Relaxed surfaces of CaTa2O6 (P42/mnm)

Miller indices refer to the conventional cell with roughly a = 4.8 Å, c = 9.6 Å. A slab's termination, or an adsorbate's site, needn't be the most stable one. Unless it was free, the lattice is the bulk crystal's, which may come from another functional.

A (100) slab (6 Ca, 36 O and 12 Ta atoms), relaxed in r2SCAN:
54
Lattice="4.8637 0 0 0 9.5612 0 0 0 29.247" pbc="T T F"
O 0.377 1.983 7.377
O 0.377 7.578 7.377
O 1.082 4.781 7.885
Ca 4.762 0 8.362
Ta 0.177 3.241 8.641
Ta 0.177 6.32 8.641
O 3.792 4.781 9.087
O 3.774 1.86 9.567
O 3.774 7.701 9.567
O 1.426 2.969 10.023
O 1.426 6.592 10.023
O 1.593 0 10.069
Ta 2.502 1.566 10.978
Ca 2.591 4.781 10.988
Ta 2.502 7.995 10.978
O 3.335 0 11.842
O 3.529 2.933 12.018
O 3.529 6.628 12.018
O 1.09 1.818 12.384
O 1.09 7.743 12.384
O 0.909 4.781 12.513
Ca 0.069 0 13.435
Ta 0.079 3.176 13.402
Ta 0.079 6.385 13.402
O 4.095 4.781 14.258
O 3.906 1.83 14.449
O 3.906 7.731 14.449
O 1.474 2.95 14.798
O 1.474 6.611 14.798
O 1.663 0 14.989
Ta 2.511 1.604 15.845
Ca 2.501 4.781 15.812
Ta 2.511 7.957 15.845
O 3.341 0 16.734
O 3.522 2.963 16.863
O 3.522 6.599 16.863
O 1.097 1.847 17.229
O 1.097 7.714 17.229
O 0.903 4.781 17.405
Ca 0.159 0 18.259
Ta 0.07 3.214 18.269
Ta 0.07 6.347 18.269
O 3.857 1.811 19.224
O 4.025 4.781 19.178
O 3.857 7.75 19.224
O 1.342 2.92 19.68
O 1.342 6.641 19.68
O 1.36 0 20.16
Ta 2.609 1.539 20.606
Ta 2.609 8.022 20.606
Ca 2.33 4.781 20.885
O 3.514 0 21.362
O 2.808 2.798 21.87
O 2.808 6.763 21.87

A (103) slab (8 Ca, 48 O and 16 Ta atoms), relaxed in r2SCAN:
72
Lattice="4.8637 0 0 0 17.4446 0 0 0 24.9486" pbc="T T F"
O 3.211 7.537 7.448
O 4.084 16.259 7.448
O 4.283 2.036 7.662
O 3.012 10.759 7.662
O 3.526 4.74 7.949
O 3.769 13.462 7.949
Ca 2.726 0.476 8.281
Ca 4.569 9.198 8.281
Ta 2.597 6.257 8.568
Ta 4.698 14.979 8.568
Ta 4.789 3.425 8.689
Ta 2.507 12.148 8.689
O 1.008 5.149 8.811
O 1.424 13.871 8.811
O 1.558 2.486 9.435
O 0.874 11.208 9.435
O 1.367 7.885 9.48
O 1.065 16.607 9.48
O 3.359 6.594 10.275
O 3.937 15.317 10.275
O 3.946 3.425 10.36
O 3.35 12.147 10.36
O 3.526 0.757 10.501
O 3.77 9.479 10.501
Ca 0.188 5.39 11.086
Ta 2.31 8.182 11.102
Ca 2.244 14.112 11.086
Ta 0.122 16.904 11.102
Ta 2.439 2.265 11.167
Ta 4.857 10.987 11.167
O 1.019 1.069 11.781
O 1.413 9.791 11.781
O 1.644 3.96 11.953
O 0.788 12.682 11.953
O 1.115 7.127 12.199
O 1.317 15.849 12.199
O 3.547 8.008 12.749
O 3.748 16.731 12.749
O 3.22 2.453 12.996
O 4.076 11.175 12.996
O 3.845 5.344 13.168
O 3.451 14.066 13.168
Ta 2.425 4.148 13.781
Ta 4.742 6.953 13.846
Ta 0.007 12.87 13.781
Ta 2.554 15.675 13.846
Ca 4.676 1.023 13.863
Ca 2.62 9.745 13.863
O 1.338 5.656 14.448
O 1.094 14.378 14.448
O 0.918 2.988 14.588
O 1.514 11.71 14.588
O 0.927 8.541 14.673
O 1.505 17.263 14.673
O 3.305 3.927 15.514
O 3.799 7.25 15.469
O 3.99 12.649 15.514
O 3.497 15.973 15.469
O 3.855 1.264 16.138
O 3.44 9.986 16.138
Ta 0.075 2.987 16.26
Ta 2.357 11.71 16.26
Ta 2.266 0.156 16.38
Ta 0.166 8.878 16.38
Ca 2.137 5.937 16.668
Ca 0.294 14.659 16.668
O 1.337 1.673 17
O 1.094 10.395 17
O 0.58 4.377 17.287
O 1.852 13.099 17.287
O 0.779 7.598 17.5
O 1.653 16.32 17.5

A (201) slab (10 Ca, 60 O and 20 Ta atoms), relaxed in r2SCAN:
90
Lattice="4.8637 0 0 0 19.7313 0 0 0 29.0832" pbc="T T F"
O 0.407 0.861 7.53
Ca 4.635 18.515 8.226
O 3.174 16.731 8.407
O 1.042 3.568 8.584
O 0.382 6.399 8.817
Ta 0.15 1.903 8.985
O 3.665 0.42 9.525
O 3.784 3.307 9.814
Ta 0.191 4.881 9.753
O 0.413 10.215 9.761
O 1.405 18.232 9.786
Ta 2.646 16.406 10.117
O 1.354 1.372 10.328
Ca 4.796 8.065 10.278
O 3.64 14.882 10.567
O 1.061 12.853 10.812
Ta 2.396 19.485 10.839
O 3.808 5.999 10.989
O 1.458 4.816 11.148
O 1.077 15.796 11.1
O 3.47 17.779 11.145
Ta 0.223 11.131 11.293
Ca 2.617 2.834 11.69
Ta 0.131 14.176 11.83
O 1.644 7.686 11.917
O 3.839 9.605 11.887
O 3.553 0.807 12.182
O 3.933 12.529 12.202
O 1.136 19.36 12.336
Ta 2.543 5.912 12.443
O 1.506 10.581 12.529
Ca 0.11 17.301 12.732
O 3.549 4.384 13.122
O 0.908 2.476 13.151
Ta 2.536 8.962 13.182
O 3.892 15.308 13.239
O 1.44 14.164 13.322
Ta 0.034 0.681 13.598
O 1.108 5.357 13.742
O 3.362 7.247 13.666
Ca 2.565 12.124 13.897
O 1.674 16.954 14.238
O 3.916 18.814 14.185
Ta 0.139 3.777 14.445
O 3.543 10.072 14.518
O 1.111 8.897 14.565
Ta 2.571 15.192 14.639
O 4.106 2.016 14.845
O 1.484 0.155 14.898
Ca 0.133 6.846 15.187
O 3.54 13.613 15.341
O 0.93 11.723 15.417
Ta 2.466 18.289 15.485
O 1.46 3.662 15.844
O 3.872 4.806 15.761
Ta 0.104 10.008 15.902
O 3.34 16.494 15.933
O 1.118 14.585 15.961
Ca 2.542 1.668 16.351
O 3.938 8.388 16.554
Ta 0.112 13.058 16.64
O 3.568 19.34 16.747
O 1.501 6.44 16.881
O 1.121 18.162 16.902
O 1.407 9.364 17.197
O 4.076 11.283 17.166
Ta 2.563 4.794 17.254
Ca 0.185 16.135 17.393
Ta 2.655 7.839 17.791
O 1.038 1.19 17.938
O 3.89 14.154 17.935
O 3.509 3.174 17.983
O 1.376 12.971 18.094
Ta 4.828 19.215 18.244
O 3.492 6.116 18.271
O 1.208 4.088 18.516
Ca 2.364 10.904 18.805
O 3.786 17.598 18.755
Ta 0.214 2.563 18.966
O 3.837 0.737 19.298
O 2.845 8.754 19.322
Ta 2.623 14.089 19.33
O 1.353 15.663 19.27
O 1.233 18.549 19.558
Ta 2.582 17.067 20.098
O 2.814 12.57 20.266
O 3.474 15.402 20.499
O 0.743 2.239 20.677
Ca 2.203 0.454 20.858
O 2.838 18.109 21.554

A (110) slab (6 Ca, 36 O and 12 Ta atoms), relaxed in r2SCAN:
54
Lattice="6.8783 0 0 0 9.5612 0 0 0 24.8226" pbc="T T F"
O 0 2.92 7.601
O 0 6.641 7.601
O 0 0 7.71
Ca 3.439 0 8.756
Ta 0 1.613 8.829
O 2.096 1.862 8.821
O 4.783 1.862 8.821
Ca 0 4.781 8.799
O 2.096 7.699 8.821
O 4.783 7.699 8.821
Ta 0 7.948 8.829
O 2.25 4.781 8.919
O 4.628 4.781 8.919
Ta 3.439 3.182 9.186
Ta 3.439 6.38 9.186
O 0 0 10.18
O 0 2.907 10.466
O 0 6.654 10.466
O 3.439 3.016 11.013
O 3.439 6.545 11.013
O 3.439 0 11.148
Ca 0 0 12.411
Ta 3.439 1.514 12.411
O 1.533 1.837 12.411
O 5.346 1.837 12.411
Ta 0 3.196 12.411
O 1.215 4.781 12.411
Ca 3.439 4.781 12.411
O 5.663 4.781 12.411
Ta 0 6.365 12.411
O 1.533 7.724 12.411
O 5.346 7.724 12.411
Ta 3.439 8.047 12.411
O 3.439 0 13.675
O 3.439 3.016 13.809
O 3.439 6.545 13.809
O 0 2.907 14.357
O 0 6.654 14.357
O 0 0 14.643
Ta 3.439 3.182 15.637
Ta 3.439 6.38 15.637
O 2.25 4.781 15.904
O 4.628 4.781 15.904
Ta 0 1.613 15.993
O 2.096 1.862 16.002
O 4.783 1.862 16.002
Ca 0 4.781 16.023
O 2.096 7.699 16.002
O 4.783 7.699 16.002
Ta 0 7.948 15.993
Ca 3.439 0 16.066
O 0 0 17.113
O 0 2.92 17.222
O 0 6.641 17.222
